Relaxed structures from a DFT study of interstitial Cu at the antiphase boundary on (110) in SiC (F-43m)

They can include metastable forms and reference structures, such as a clean host or a free molecule. Learned potentials proposed many of the starting structures, and made any amorphous part.

A guest at one site (C176CuSi176, charge +1), relaxed in r2SCAN:
353
Lattice="6.1609 -8.7129 0 6.1609 8.7129 0 0 0 34.0665" pbc="T T T"
Si 7.618 -6.332 0.58
Si 4.705 2.381 0.58
C 3.081 3.517 0.604
Si 4.606 -6.334 0.665
C 6.136 -5.226 0.668
Si 1.531 -1.986 0.657
Si 4.63 -1.986 0.657
Si 7.699 -1.967 0.651
Si 10.784 -1.967 0.651
C 3.081 -0.906 0.655
C 6.163 -0.886 0.668
C 9.242 -0.884 0.673
Si 7.716 2.379 0.665
C 6.186 3.487 0.668
C 9.242 3.476 0.675
C 6.159 7.827 0.668
Si 6.131 -8.528 2.223
Si 3.081 -4.15 2.223
Si 6.156 -4.147 2.222
Si 9.242 -4.028 2.223
C 4.621 -3.059 2.206
C 7.682 -3.037 2.206
Si 3.081 0.087 2.223
Si 6.191 0.185 2.223
Si 9.242 0.202 2.222
C 1.478 1.251 2.204
C 4.683 1.251 2.204
C 7.709 1.294 2.206
C 10.775 1.294 2.206
Cu 3.08 2.398 2.219
Si 6.167 4.566 2.222
C 4.641 5.676 2.206
C 7.701 5.653 2.206
Si 4.606 -6.333 3.746
Si 7.716 2.38 3.746
Si 7.615 -6.329 3.834
C 6.135 -5.226 3.787
Si 1.531 -1.984 3.753
Si 4.63 -1.984 3.753
Si 7.699 -1.966 3.76
Si 10.784 -1.966 3.76
C 3.081 -0.906 3.798
C 6.163 -0.887 3.786
C 9.242 -0.885 3.781
Si 4.707 2.383 3.834
C 6.188 3.487 3.787
C 9.242 3.475 3.779
C 6.16 7.826 3.786
C 3.081 3.514 3.851
Si 3.081 -4.147 5.342
C 4.619 -3.063 5.267
C 7.698 -3.058 5.269
Si 3.081 0.205 5.349
Si 9.242 0.21 5.341
C 1.534 1.278 5.291
C 4.628 1.278 5.291
C 7.702 1.293 5.26
C 10.781 1.293 5.26
C 4.624 5.655 5.269
C 7.703 5.65 5.267
Si 6.15 -8.513 5.35
Si 6.155 -4.136 5.354
Si 9.242 -4.124 5.375
Si 6.172 0.2 5.35
Si 6.167 4.577 5.354
Si 4.62 -6.34 6.793
Si 7.701 -6.335 6.814
Si 1.541 -1.982 6.797
Si 4.62 -1.982 6.797
Si 7.702 -1.98 6.801
Si 10.781 -1.98 6.801
Si 4.621 2.378 6.814
Si 7.703 2.373 6.793
C 6.16 -5.243 6.92
C 3.081 -0.887 6.921
C 6.163 -0.891 6.924
C 9.242 -0.886 6.918
C 3.081 3.473 6.931
C 6.162 3.469 6.92
C 9.242 3.468 6.916
C 6.16 7.822 6.924
C 6.161 -4.555 8.406
C 3.081 -0.199 8.406
C 6.161 -0.199 8.407
C 9.242 -0.199 8.404
C 3.081 4.157 8.415
C 6.161 4.157 8.406
C 9.242 4.156 8.403
C 6.161 8.514 8.407
Si 4.62 -3.465 8.542
Si 7.702 -3.464 8.546
Si 1.54 0.891 8.549
Si 4.621 0.891 8.549
Si 7.701 0.893 8.541
Si 10.782 0.893 8.541
Si 4.62 5.249 8.546
Si 7.702 5.248 8.541
Si 6.161 -5.656 9.991
Si 3.081 -1.301 9.991
Si 6.161 -1.3 9.992
Si 9.242 -1.299 9.99
Si 3.081 3.056 9.996
Si 6.161 3.056 9.991
Si 9.242 3.056 9.989
Si 6.161 7.413 9.992
C 4.621 -2.382 10.058
C 7.701 -2.38 10.061
C 1.54 1.975 10.063
C 4.621 1.975 10.063
C 7.701 1.975 10.058
C 10.782 1.975 10.058
C 4.621 6.333 10.061
C 7.701 6.331 10.058
C 6.161 -4.559 11.535
C 3.081 -0.203 11.536
C 6.161 -0.203 11.536
C 9.242 -0.202 11.535
C 3.081 4.154 11.538
C 6.161 4.154 11.535
C 9.242 4.153 11.534
C 6.161 8.51 11.536
Si 4.621 -3.473 11.576
Si 7.701 -3.473 11.577
Si 1.54 0.883 11.579
Si 4.621 0.883 11.579
Si 7.701 0.883 11.575
Si 10.782 0.883 11.575
Si 4.621 5.24 11.577
Si 7.701 5.24 11.576
Si 6.161 -5.653 13.091
C 4.621 -2.384 13.103
C 7.701 -2.383 13.103
Si 3.081 -1.297 13.091
Si 6.161 -1.297 13.091
Si 9.242 -1.296 13.09
C 1.54 1.973 13.104
C 4.621 1.973 13.104
C 7.701 1.973 13.102
C 10.782 1.973 13.102
Si 3.081 3.06 13.092
Si 6.161 3.06 13.091
Si 9.242 3.06 13.09
C 4.621 6.329 13.103
C 7.701 6.329 13.103
Si 6.161 7.416 13.091
C 6.161 -4.561 14.629
Si 4.621 -3.473 14.638
Si 7.701 -3.472 14.639
C 3.081 -0.205 14.629
C 6.161 -0.205 14.629
C 9.242 -0.205 14.628
Si 1.54 0.884 14.639
Si 4.621 0.884 14.639
Si 7.701 0.884 14.638
Si 10.782 0.884 14.638
C 3.081 4.152 14.63
C 6.161 4.152 14.629
C 9.242 4.152 14.628
Si 4.621 5.24 14.639
Si 7.701 5.24 14.638
C 6.161 8.508 14.629
Si 6.161 -5.652 16.173
C 4.621 -2.384 16.171
C 7.701 -2.383 16.171
Si 3.081 -1.296 16.173
Si 6.161 -1.296 16.173
Si 9.242 -1.296 16.173
C 1.54 1.973 16.172
C 4.621 1.973 16.172
C 7.701 1.973 16.171
C 10.782 1.973 16.171
Si 3.081 3.061 16.174
Si 6.161 3.061 16.173
Si 9.242 3.061 16.173
C 4.621 6.329 16.171
C 7.701 6.329 16.171
Si 6.161 7.417 16.173
C 6.161 -4.561 17.714
Si 4.621 -3.473 17.708
Si 7.701 -3.472 17.708
C 3.081 -0.205 17.714
C 6.161 -0.205 17.714
C 9.242 -0.205 17.714
Si 1.54 0.884 17.708
Si 4.621 0.884 17.708
Si 7.701 0.884 17.708
Si 10.782 0.884 17.708
C 3.081 4.152 17.714
C 6.161 4.152 17.714
C 9.242 4.152 17.714
Si 4.621 5.24 17.708
Si 7.701 5.24 17.708
C 6.161 8.508 17.714
C 4.621 -2.384 19.239
C 7.701 -2.384 19.239
C 1.54 1.973 19.239
C 4.621 1.973 19.239
C 7.701 1.973 19.239
C 10.782 1.973 19.239
C 4.621 6.329 19.239
C 7.701 6.329 19.239
Si 6.161 -5.653 19.256
Si 3.081 -1.297 19.256
Si 6.161 -1.297 19.256
Si 9.242 -1.297 19.256
Si 3.081 3.06 19.256
Si 6.161 3.06 19.256
Si 9.242 3.06 19.256
Si 6.161 7.416 19.256
C 6.161 -4.559 20.807
Si 4.621 -3.473 20.77
Si 7.701 -3.473 20.77
C 3.081 -0.203 20.807
C 6.161 -0.203 20.807
C 9.242 -0.203 20.807
Si 1.54 0.883 20.77
Si 4.621 0.883 20.77
Si 7.701 0.883 20.77
Si 10.782 0.883 20.77
C 3.081 4.154 20.806
C 6.161 4.153 20.807
C 9.242 4.153 20.807
Si 4.621 5.24 20.77
Si 7.701 5.24 20.77
C 6.161 8.51 20.807
C 4.621 -2.381 22.283
C 7.701 -2.381 22.282
C 1.54 1.975 22.282
C 4.621 1.975 22.282
C 7.701 1.976 22.283
C 10.782 1.976 22.283
C 4.621 6.332 22.282
C 7.701 6.332 22.283
Si 6.161 -5.656 22.355
Si 3.081 -1.3 22.355
Si 6.161 -1.3 22.355
Si 9.242 -1.3 22.355
Si 3.081 3.056 22.354
Si 6.161 3.056 22.355
Si 9.242 3.056 22.356
Si 6.161 7.413 22.355
Si 4.621 -3.464 23.803
Si 7.701 -3.463 23.802
Si 1.54 0.893 23.802
Si 4.621 0.893 23.802
Si 7.701 0.893 23.803
Si 10.782 0.893 23.803
Si 4.621 5.249 23.802
Si 7.701 5.249 23.803
C 6.161 -4.556 23.936
C 3.081 -0.2 23.936
C 6.161 -0.2 23.936
C 9.242 -0.199 23.936
C 3.081 4.157 23.934
C 6.161 4.157 23.936
C 9.242 4.157 23.936
C 6.161 8.513 23.936
C 6.161 -5.244 25.42
C 3.081 -0.888 25.42
C 6.161 -0.887 25.42
C 9.242 -0.887 25.421
C 3.081 3.47 25.418
C 6.161 3.469 25.42
C 9.242 3.469 25.421
C 6.161 7.826 25.42
Si 4.621 -6.337 25.547
Si 7.701 -6.337 25.545
Si 1.54 -1.981 25.547
Si 4.621 -1.981 25.547
Si 7.701 -1.981 25.546
Si 10.782 -1.981 25.546
Si 4.621 2.376 25.545
Si 7.701 2.376 25.547
Si 6.161 -8.5 26.993
Si 3.081 -4.144 26.995
Si 6.161 -4.143 26.994
Si 9.242 -4.143 26.991
Si 3.081 0.212 26.993
Si 6.161 0.213 26.993
Si 9.242 0.213 26.995
Si 6.161 4.57 26.994
C 4.621 -3.063 27.074
C 7.701 -3.063 27.073
C 1.54 1.293 27.071
C 4.621 1.293 27.071
C 7.701 1.294 27.075
C 10.782 1.294 27.075
C 7.701 5.65 27.074
C 4.621 5.65 27.073
C 6.161 -5.241 28.55
C 3.081 -0.885 28.549
C 6.161 -0.884 28.549
C 3.081 3.472 28.544
C 6.161 3.472 28.55
C 6.161 7.829 28.549
Si 4.621 -6.327 28.582
Si 7.701 -6.327 28.575
Si 1.54 -1.971 28.58
Si 4.621 -1.971 28.58
Si 7.701 -1.97 28.579
Si 10.782 -1.97 28.579
C 9.242 -0.884 28.551
Si 4.621 2.386 28.575
Si 7.702 2.386 28.582
C 9.242 3.472 28.552
Si 6.16 -8.504 30.093
Si 3.081 -4.149 30.097
Si 6.161 -4.147 30.094
Si 9.242 -4.146 30.085
C 4.62 -3.061 30.119
C 7.702 -3.061 30.116
Si 3.081 0.209 30.091
Si 6.162 0.209 30.093
Si 9.242 0.21 30.096
C 1.541 1.295 30.111
C 4.621 1.295 30.111
C 7.701 1.297 30.12
C 10.782 1.297 30.12
Si 6.161 4.566 30.094
C 4.621 5.652 30.116
C 7.702 5.652 30.119
Si 4.62 -6.33 31.648
Si 7.701 -6.327 31.628
C 6.161 -5.24 31.645
Si 1.541 -1.972 31.644
Si 4.62 -1.972 31.644
Si 7.701 -1.97 31.64
Si 10.782 -1.97 31.64
C 3.081 -0.882 31.644
C 6.162 -0.885 31.641
C 9.242 -0.882 31.646
Si 4.621 2.386 31.628
Si 7.703 2.383 31.648
C 3.081 3.474 31.634
C 6.161 3.473 31.645
C 9.242 3.473 31.649
C 6.16 7.828 31.641
Si 6.151 -8.517 33.179
Si 3.081 -4.152 33.187
Si 6.156 -4.141 33.175
Si 9.242 -4.129 33.152
C 4.62 -3.06 33.187
C 7.698 -3.056 33.185
Si 3.081 0.2 33.18
Si 6.171 0.196 33.179
Si 9.242 0.205 33.187
C 1.534 1.282 33.165
C 4.627 1.282 33.165
C 7.702 1.295 33.194
C 10.781 1.295 33.194
Si 6.166 4.572 33.175
C 4.624 5.657 33.185
C 7.703 5.652 33.187

A guest at one site (C176CuSi176, charge +1), relaxed in r2SCAN:
353
Lattice="6.1609 -8.7129 0 6.1609 8.7129 0 0 0 34.0665" pbc="T T T"
Cu 6.16 -7.462 0.685
Si 4.475 -6.216 0.67
Si 7.845 -6.216 0.67
C 6.161 -5.199 0.678
Si 1.549 -1.977 0.672
Si 4.621 -1.971 0.672
Si 7.7 -1.971 0.672
Si 10.772 -1.977 0.672
C 3.081 -0.879 0.679
C 6.161 -0.882 0.679
C 9.24 -0.879 0.679
Si 4.65 2.383 0.672
Si 7.671 2.383 0.672
C 3.156 3.536 0.679
C 6.161 3.488 0.679
C 9.165 3.536 0.679
C 6.161 7.797 0.681
Si 6.161 -4.134 2.241
C 4.616 -3.054 2.213
C 7.705 -3.054 2.213
Si 3.094 0.202 2.233
Si 6.161 0.206 2.229
Si 9.227 0.202 2.233
C 1.564 1.299 2.239
C 4.624 1.301 2.208
C 7.697 1.301 2.208
C 10.757 1.3 2.239
Si 6.161 4.569 2.236
C 4.627 5.666 2.222
C 7.694 5.666 2.222
Si 3.067 -4.123 2.253
Si 9.254 -4.123 2.253
Si 6.161 -8.613 2.412
Si 4.618 -6.318 3.768
Si 7.704 -6.318 3.768
C 6.161 -5.237 3.784
Si 1.56 -1.994 3.779
Si 4.623 -1.97 3.756
Si 7.698 -1.97 3.756
Si 10.761 -1.994 3.779
C 3.081 -0.886 3.788
C 6.161 -0.882 3.782
C 9.24 -0.886 3.788
Si 4.622 2.386 3.751
Si 7.699 2.386 3.751
C 3.083 3.478 3.786
C 6.161 3.475 3.782
C 9.238 3.478 3.786
C 6.161 7.773 3.885
Si 6.161 -4.143 5.346
C 4.621 -3.064 5.264
C 7.7 -3.064 5.264
Si 3.082 0.213 5.346
Si 6.161 0.213 5.341
Si 9.239 0.213 5.346
C 1.539 1.294 5.271
C 4.62 1.295 5.26
C 7.701 1.295 5.26
C 10.783 1.294 5.271
Si 6.161 4.56 5.349
C 4.615 5.637 5.28
C 7.706 5.637 5.28
Si 6.161 -8.494 5.395
Si 3.085 -4.15 5.353
Si 9.236 -4.15 5.353
Si 4.622 -6.339 6.803
Si 7.699 -6.339 6.803
Si 1.543 -1.984 6.803
Si 4.621 -1.982 6.794
Si 7.7 -1.982 6.794
Si 10.778 -1.984 6.803
Si 4.62 2.371 6.794
Si 7.701 2.371 6.794
C 6.161 -5.244 6.92
C 3.081 -0.887 6.919
C 6.161 -0.887 6.916
C 9.24 -0.887 6.919
C 3.078 3.464 6.923
C 6.161 3.464 6.92
C 9.243 3.464 6.923
C 6.161 7.824 6.942
C 6.161 -4.556 8.405
C 3.08 -0.201 8.405
C 6.161 -0.201 8.403
C 9.242 -0.201 8.405
C 3.079 4.155 8.406
C 6.161 4.154 8.404
C 9.242 4.155 8.406
C 6.161 8.509 8.42
Si 4.62 -3.464 8.54
Si 7.701 -3.464 8.54
Si 1.539 0.89 8.547
Si 4.62 0.89 8.54
Si 7.701 0.89 8.54
Si 10.782 0.89 8.547
Si 4.62 5.246 8.544
Si 7.701 5.246 8.544
Si 6.161 -5.657 9.99
Si 3.08 -1.302 9.989
Si 6.161 -1.301 9.987
Si 9.241 -1.302 9.989
Si 3.08 3.055 9.99
Si 6.161 3.054 9.989
Si 9.241 3.055 9.99
Si 6.161 7.409 9.996
C 4.62 -2.382 10.058
C 7.701 -2.382 10.058
C 1.54 1.975 10.061
C 4.62 1.974 10.057
C 7.701 1.974 10.057
C 10.781 1.975 10.061
C 4.62 6.329 10.061
C 7.701 6.329 10.061
C 6.161 -4.56 11.535
C 3.08 -0.205 11.534
C 6.161 -0.204 11.533
C 9.241 -0.204 11.534
C 3.08 4.152 11.535
C 6.161 4.151 11.534
C 9.241 4.152 11.535
C 6.161 8.508 11.538
Si 4.62 -3.475 11.574
Si 7.701 -3.475 11.574
Si 1.54 0.882 11.576
Si 4.62 0.882 11.573
Si 7.701 0.882 11.573
Si 10.781 0.882 11.576
Si 4.62 5.237 11.576
Si 7.701 5.237 11.576
Si 6.161 -5.654 13.089
C 4.62 -2.385 13.101
C 7.701 -2.385 13.101
Si 3.08 -1.298 13.088
Si 6.161 -1.298 13.088
Si 9.241 -1.298 13.088
C 1.54 1.971 13.103
C 4.62 1.971 13.101
C 7.701 1.971 13.101
C 10.781 1.971 13.103
Si 3.08 3.058 13.089
Si 6.161 3.058 13.088
Si 9.241 3.058 13.089
C 4.62 6.327 13.103
C 7.701 6.327 13.103
Si 6.161 7.414 13.091
C 6.161 -4.562 14.627
Si 4.62 -3.474 14.636
Si 7.701 -3.474 14.636
C 3.08 -0.206 14.627
C 6.161 -0.206 14.627
C 9.241 -0.206 14.627
Si 1.54 0.882 14.637
Si 4.62 0.882 14.636
Si 7.701 0.882 14.636
Si 10.781 0.882 14.637
C 6.161 4.15 14.627
C 3.08 4.15 14.628
C 9.241 4.15 14.628
Si 4.62 5.239 14.637
Si 7.701 5.239 14.637
C 6.161 8.507 14.629
Si 6.161 -5.654 16.171
C 4.62 -2.385 16.17
C 7.701 -2.385 16.17
Si 3.08 -1.297 16.171
Si 6.161 -1.297 16.171
Si 9.241 -1.297 16.171
C 1.54 1.971 16.17
C 4.62 1.971 16.17
C 7.701 1.971 16.17
C 10.781 1.971 16.17
Si 3.08 3.059 16.171
Si 6.161 3.059 16.171
Si 9.241 3.059 16.171
C 4.62 6.328 16.17
C 7.701 6.328 16.17
Si 6.161 7.415 16.171
C 6.161 -4.562 17.712
Si 4.62 -3.474 17.705
Si 7.701 -3.474 17.705
C 3.08 -0.206 17.712
C 6.161 -0.206 17.712
C 9.241 -0.206 17.712
Si 1.54 0.882 17.705
Si 4.62 0.882 17.705
Si 7.701 0.882 17.705
Si 10.781 0.882 17.705
C 6.161 4.15 17.712
C 3.08 4.15 17.712
C 9.241 4.15 17.712
Si 4.62 5.239 17.705
Si 7.701 5.239 17.705
C 6.161 8.507 17.712
C 4.62 -2.385 19.238
C 7.701 -2.385 19.238
C 1.54 1.971 19.237
C 4.62 1.971 19.238
C 7.701 1.971 19.238
C 10.781 1.971 19.237
C 4.62 6.328 19.237
C 7.701 6.328 19.237
Si 6.161 -5.654 19.253
Si 3.08 -1.298 19.253
Si 6.161 -1.298 19.253
Si 9.241 -1.298 19.253
Si 3.08 3.058 19.253
Si 6.161 3.058 19.253
Si 9.241 3.058 19.253
Si 6.161 7.415 19.253
C 6.161 -4.56 20.805
Si 4.62 -3.475 20.767
Si 7.701 -3.475 20.767
C 3.08 -0.204 20.805
C 6.161 -0.204 20.805
C 9.241 -0.204 20.805
Si 1.54 0.882 20.766
Si 4.62 0.882 20.767
Si 7.701 0.882 20.767
Si 10.781 0.882 20.766
C 3.08 4.152 20.805
C 6.161 4.152 20.805
C 9.241 4.152 20.805
Si 4.62 5.238 20.766
Si 7.701 5.238 20.766
C 6.161 8.509 20.804
C 4.62 -2.382 22.281
C 7.701 -2.382 22.281
C 1.54 1.974 22.28
C 4.62 1.974 22.281
C 7.701 1.974 22.281
C 10.781 1.974 22.28
C 4.62 6.33 22.28
C 7.701 6.33 22.28
Si 6.161 7.411 22.35
Si 6.161 -5.658 22.352
Si 3.08 -1.302 22.352
Si 6.161 -1.301 22.353
Si 9.241 -1.302 22.352
Si 3.08 3.055 22.352
Si 6.161 3.055 22.352
Si 9.241 3.055 22.352
Si 4.62 -3.465 23.8
Si 7.701 -3.465 23.8
Si 1.54 0.891 23.798
Si 4.62 0.891 23.8
Si 7.701 0.891 23.8
Si 10.782 0.891 23.798
Si 4.62 5.247 23.798
Si 7.701 5.247 23.798
C 6.161 -4.557 23.933
C 3.08 -0.201 23.934
C 6.161 -0.201 23.935
C 9.241 -0.201 23.934
C 3.08 4.155 23.933
C 6.161 4.155 23.934
C 9.241 4.155 23.933
C 6.161 8.511 23.929
C 6.161 -5.244 25.418
C 3.08 -0.889 25.418
C 6.161 -0.888 25.42
C 9.241 -0.889 25.418
C 3.08 3.468 25.417
C 6.161 3.467 25.418
C 9.242 3.468 25.417
C 6.161 7.824 25.41
Si 4.621 -6.338 25.541
Si 7.701 -6.338 25.541
Si 1.541 -1.983 25.54
Si 4.621 -1.982 25.544
Si 7.701 -1.982 25.544
Si 10.781 -1.983 25.54
Si 4.62 2.374 25.545
Si 7.701 2.374 25.545
Si 6.161 -8.502 26.977
Si 3.081 -4.146 26.99
Si 6.161 -4.143 26.991
Si 9.24 -4.146 26.99
Si 3.08 0.212 26.991
Si 6.161 0.211 26.994
Si 9.241 0.212 26.991
Si 6.161 4.566 26.991
C 4.62 -3.063 27.073
C 7.701 -3.063 27.073
C 1.539 1.291 27.067
C 4.62 1.292 27.073
C 7.701 1.292 27.073
C 10.782 1.291 27.067
C 4.62 5.646 27.068
C 7.701 5.646 27.068
C 6.161 -5.241 28.548
C 3.08 -0.885 28.549
C 9.241 -0.885 28.549
C 3.079 3.469 28.546
C 6.161 3.469 28.548
C 9.243 3.469 28.546
C 6.161 7.824 28.527
Si 4.621 -6.327 28.571
Si 7.7 -6.327 28.571
Si 1.543 -1.974 28.57
Si 4.621 -1.971 28.58
Si 7.7 -1.971 28.58
Si 10.779 -1.974 28.57
C 6.161 -0.883 28.552
Si 4.62 2.383 28.58
Si 7.701 2.383 28.58
Si 6.161 -8.499 30.047
Si 3.084 -4.152 30.088
Si 9.237 -4.152 30.088
Si 6.161 -4.147 30.094
C 4.621 -3.06 30.119
C 7.7 -3.06 30.119
Si 3.082 0.209 30.094
Si 6.161 0.21 30.099
Si 9.24 0.209 30.094
C 1.539 1.296 30.111
C 4.62 1.298 30.122
C 7.701 1.298 30.122
C 10.782 1.296 30.111
Si 6.161 4.558 30.092
C 4.616 5.642 30.105
C 7.706 5.642 30.105
Si 4.618 -6.319 31.634
Si 7.704 -6.319 31.634
C 6.161 -5.236 31.648
Si 1.56 -1.994 31.625
Si 4.623 -1.971 31.647
Si 7.698 -1.971 31.647
Si 10.762 -1.994 31.625
C 3.081 -0.884 31.644
C 9.24 -0.884 31.644
C 3.083 3.48 31.646
C 6.161 3.476 31.649
C 9.238 3.479 31.646
C 6.161 7.776 31.552
C 6.161 -0.88 31.65
Si 4.622 2.385 31.651
Si 7.699 2.385 31.651
Si 6.161 -8.609 33.018
Si 3.067 -4.123 33.171
Si 6.161 -4.135 33.182
Si 9.254 -4.123 33.171
C 4.616 -3.054 33.194
C 7.705 -3.054 33.194
Si 3.094 0.201 33.19
Si 6.161 0.205 33.195
Si 9.227 0.201 33.19
C 1.564 1.3 33.168
C 4.624 1.301 33.199
C 7.697 1.301 33.199
C 10.757 1.3 33.168
Si 6.161 4.568 33.188
C 4.627 5.666 33.186
C 7.694 5.666 33.186
